Relaxed surfaces of TmRhGe (Pnma)

Miller indices refer to the conventional cell with roughly a = 6.8 Å, b = 4.2 Å, c = 7.4 Å. A slab's termination, or an adsorbate's site, needn't be the most stable one. Unless it was free, the lattice is the bulk crystal's, which may come from another functional.

A (101) slab (8 Ge, 8 Rh and 8 Tm atoms), relaxed in RPBE:
24
Lattice="4.311 0 0 0 10.2668 0 0 0 23.6755" pbc="T T F"
Ge 1.078 10.182 7.642
Tm 3.233 2.067 7.811
Tm 1.078 7.166 7.843
Rh 3.233 5.249 8.413
Ge 1.078 4.06 8.568
Rh 3.233 9.645 8.802
Rh 1.078 1.597 9.644
Ge 3.233 7.251 9.887
Rh 1.078 5.977 10.458
Tm 3.233 3.888 10.83
Ge 3.233 0.877 10.886
Tm 1.078 9.074 10.872
Tm 1.078 1.737 12.845
Ge 1.078 4.748 12.79
Tm 3.233 6.818 12.803
Rh 3.233 9.915 13.218
Ge 1.078 8.641 13.789
Rh 3.233 4.028 14.031
Rh 1.078 6.247 14.873
Ge 3.233 1.565 15.107
Rh 1.078 0.376 15.263
Tm 3.233 8.726 15.833
Tm 1.078 3.558 15.865
Ge 3.233 5.71 16.033

A (101) slab with C added as an adsorbate (1 C, 16 Ge, 16 Rh and 16 Tm atoms), relaxed in RPBE with the first 24 atoms held:
49
Lattice="8.622 0 0 0 10.2668 0 0 0 23.6755" pbc="T T F"
Ge 1.078 10.182 6.392
Ge 5.389 10.182 6.392
Tm 3.233 2.067 6.561
Tm 7.544 2.067 6.561
Tm 1.078 7.166 6.593
Tm 5.389 7.166 6.593
Rh 3.233 5.249 7.163
Rh 7.544 5.249 7.163
Ge 1.078 4.06 7.318
Ge 5.389 4.06 7.318
Rh 3.233 9.645 7.552
Rh 7.544 9.645 7.552
Rh 1.078 1.597 8.394
Rh 5.389 1.597 8.394
Ge 3.233 7.251 8.637
Ge 7.544 7.251 8.637
Rh 1.078 5.977 9.208
Rh 5.389 5.977 9.208
Ge 3.233 0.877 9.636
Ge 7.544 0.877 9.636
Tm 3.233 3.888 9.58
Tm 7.544 3.888 9.58
Tm 1.078 9.074 9.622
Tm 5.389 9.074 9.622
Tm 1.078 1.739 11.589
Tm 5.389 1.693 11.648
Ge 1.078 4.773 11.596
Tm 3.255 6.78 11.597
Tm 7.523 6.78 11.598
Ge 5.389 4.768 11.662
Rh 3.219 9.909 11.968
Rh 7.559 9.909 11.968
Ge 1.078 8.644 12.429
Ge 5.389 8.709 12.417
Rh 3.212 3.741 12.631
Rh 7.566 3.742 12.632
Rh 1.078 6.41 13.751
Ge 3.288 1.459 13.894
Ge 7.49 1.459 13.894
Rh 1.078 0.373 13.994
Rh 5.39 6.676 14.006
Rh 5.389 0.173 14.234
Tm 1.078 3.511 14.532
Tm 5.389 3.52 14.529
Ge 3.246 5.564 14.608
Ge 7.533 5.565 14.61
C 5.389 8.493 14.694
Tm 2.991 8.633 14.669
Tm 7.787 8.633 14.669

A (101) slab with C added as an adsorbate (1 C, 16 Ge, 16 Rh and 16 Tm atoms), relaxed in RPBE with the first 24 atoms held:
49
Lattice="8.622 0 0 0 10.2668 0 0 0 23.6755" pbc="T T F"
Ge 1.078 10.182 6.392
Ge 5.389 10.182 6.392
Tm 3.233 2.067 6.561
Tm 7.544 2.067 6.561
Tm 1.078 7.166 6.593
Tm 5.389 7.166 6.593
Rh 3.233 5.249 7.163
Rh 7.544 5.249 7.163
Ge 1.078 4.06 7.318
Ge 5.389 4.06 7.318
Rh 3.233 9.645 7.552
Rh 7.544 9.645 7.552
Rh 1.078 1.597 8.394
Rh 5.389 1.597 8.394
Ge 3.233 7.251 8.637
Ge 7.544 7.251 8.637
Rh 1.078 5.977 9.208
Rh 5.389 5.977 9.208
Ge 3.233 0.877 9.636
Ge 7.544 0.877 9.636
Tm 3.233 3.888 9.58
Tm 7.544 3.888 9.58
Tm 1.078 9.074 9.622
Tm 5.389 9.074 9.622
Tm 3.233 6.822 11.535
Tm 1.164 1.741 11.639
Tm 5.303 1.74 11.638
Ge 1.099 4.749 11.557
Ge 5.367 4.749 11.557
Tm 7.544 6.81 11.563
Rh 3.233 9.811 11.89
Rh 7.544 9.917 11.985
Ge 1.067 8.644 12.554
Ge 5.399 8.644 12.554
Rh 7.544 4.061 12.709
Rh 3.233 3.993 12.758
Rh 1.081 6.271 13.607
Rh 5.386 6.271 13.607
Ge 7.544 1.557 13.779
Rh 1.112 0.405 14
Rh 5.354 0.405 14
Ge 3.233 1.651 14.37
Tm 3.234 8.621 14.527
Tm 7.544 8.773 14.582
Tm 0.972 3.533 14.708
Tm 5.494 3.533 14.708
Ge 7.544 5.775 14.736
Ge 3.233 5.596 14.818
C 3.233 3.575 15.11

A (101) slab (16 Ge, 16 Rh and 16 Tm atoms), relaxed in RPBE with the first 24 atoms held:
48
Lattice="8.622 0 0 0 10.2668 0 0 0 23.6755" pbc="T T F"
Ge 1.078 10.182 6.392
Ge 5.389 10.182 6.392
Tm 3.233 2.067 6.561
Tm 7.544 2.067 6.561
Tm 1.078 7.166 6.593
Tm 5.389 7.166 6.593
Rh 3.233 5.249 7.163
Rh 7.544 5.249 7.163
Ge 1.078 4.06 7.318
Ge 5.389 4.06 7.318
Rh 3.233 9.645 7.552
Rh 7.544 9.645 7.552
Rh 1.078 1.597 8.394
Rh 5.389 1.597 8.394
Ge 3.233 7.251 8.637
Ge 7.544 7.251 8.637
Rh 1.078 5.977 9.208
Rh 5.389 5.977 9.208
Ge 3.233 0.877 9.636
Ge 7.544 0.877 9.636
Tm 3.233 3.888 9.58
Tm 7.544 3.888 9.58
Tm 1.078 9.074 9.622
Tm 5.389 9.074 9.622
Ge 1.078 4.744 11.542
Ge 5.389 4.744 11.542
Tm 1.078 1.734 11.601
Tm 5.389 1.735 11.601
Tm 3.233 6.816 11.552
Tm 7.544 6.816 11.552
Rh 3.233 9.916 11.971
Rh 7.544 9.916 11.971
Ge 1.078 8.642 12.536
Ge 5.389 8.642 12.536
Rh 3.233 4.019 12.79
Rh 7.544 4.018 12.79
Rh 1.078 6.243 13.624
Rh 5.389 6.243 13.624
Ge 3.233 1.557 13.872
Ge 7.544 1.557 13.872
Rh 1.078 0.374 14.016
Rh 5.389 0.373 14.016
Tm 1.078 3.558 14.619
Tm 5.389 3.559 14.619
Tm 3.233 8.72 14.583
Tm 7.544 8.72 14.583
Ge 3.233 5.71 14.785
Ge 7.544 5.71 14.785
